Relaxed surfaces of Sr2Ge (Pnma)

Miller indices refer to the conventional cell with roughly a = 8.2 Å, b = 5.2 Å, c = 9.6 Å. A slab's termination, or an adsorbate's site, needn't be the most stable one. Unless it was free, the lattice is the bulk crystal's, which may come from another functional.

A (010) slab (8 Ge and 16 Sr atoms), relaxed in r2SCAN with the first 12 atoms held:
24
Lattice="8.1765 0 0 0 9.6115 0 0 0 23.172" pbc="T T F"
Sr 0.148 1.674 10.291
Sr 4.236 3.131 10.291
Sr 1.238 5.557 10.291
Ge 6.164 5.781 10.291
Ge 2.075 8.636 10.291
Sr 5.327 8.861 10.291
Sr 2.85 0.751 12.881
Ge 6.101 0.975 12.881
Ge 2.013 3.831 12.881
Sr 6.938 4.055 12.881
Sr 3.941 6.48 12.881
Sr 8.029 7.937 12.881
Sr 3.15 1.155 7.278
Sr 7.239 3.651 7.278
Ge 6.189 0.862 7.896
Ge 2.1 3.943 7.896
Sr 3.912 6.459 8.038
Sr 8 7.958 8.038
Sr 0.176 1.653 15.134
Sr 4.264 3.153 15.134
Ge 6.076 5.668 15.276
Ge 1.988 8.749 15.276
Sr 0.938 5.961 15.894
Sr 5.026 8.457 15.894

A (010) slab (12 Ge and 24 Sr atoms), relaxed in r2SCAN with the first 12 atoms held:
36
Lattice="8.1765 0 0 0 9.6115 0 0 0 28.3534" pbc="T T F"
Sr 2.85 0.751 12.881
Ge 6.101 0.975 12.881
Ge 2.013 3.831 12.881
Sr 6.938 4.055 12.881
Sr 3.941 6.48 12.881
Sr 8.029 7.937 12.881
Sr 0.148 1.674 15.472
Sr 4.236 3.131 15.472
Sr 1.238 5.557 15.472
Ge 6.164 5.781 15.472
Ge 2.075 8.636 15.472
Sr 5.327 8.861 15.472
Sr 3.138 1.16 7.237
Sr 7.226 3.646 7.237
Ge 6.158 0.866 7.92
Ge 2.07 3.939 7.92
Sr 3.845 6.497 8.063
Sr 7.933 7.92 8.063
Sr 0.246 1.658 10.197
Sr 4.334 3.148 10.197
Ge 6.18 5.8 10.171
Ge 2.092 8.617 10.171
Sr 1.16 5.507 10.369
Sr 5.249 8.91 10.369
Sr 2.928 0.701 17.984
Sr 7.016 4.105 17.984
Ge 6.084 0.994 18.182
Ge 1.996 3.811 18.182
Sr 3.842 6.463 18.156
Sr 7.931 7.954 18.156
Sr 0.243 1.691 20.291
Sr 4.332 3.115 20.291
Ge 6.107 5.672 20.433
Ge 2.019 8.745 20.433
Sr 0.95 5.966 21.117
Sr 5.038 8.451 21.117
